Relaxed crystal structures

In2S3 (I41md), relaxed in r2SCAN+rVV10:
{"group": "I4_1md", "cell": {"a": 7.223, "c": 11.431}, "sites": [["In", "8b", 0, 0.2366, 0], ["S", "4a", 0, 0, 0.621], ["S", "8b", 0, 0.2473, 0.216]]}

In2TeS2 (I41md), relaxed in r2SCAN:
{"group": "I4_1md", "cell": {"a": 7.627, "c": 11.085}, "sites": [["In", "8b", 0, 0.2275, 0], ["Te", "4a", 0, 0, 0.5898], ["S", "8b", 0, 0.2595, 0.2229]]}

Ga2SeS2 (I41md), relaxed in r2SCAN+rVV10:
{"group": "I4_1md", "cell": {"a": 6.854, "c": 10.355}, "sites": [["Ga", "8b", 0, 0.2292, 0], ["Se", "4a", 0, 0, 0.6108], ["S", "8b", 0, 0.252, 0.2198]]}
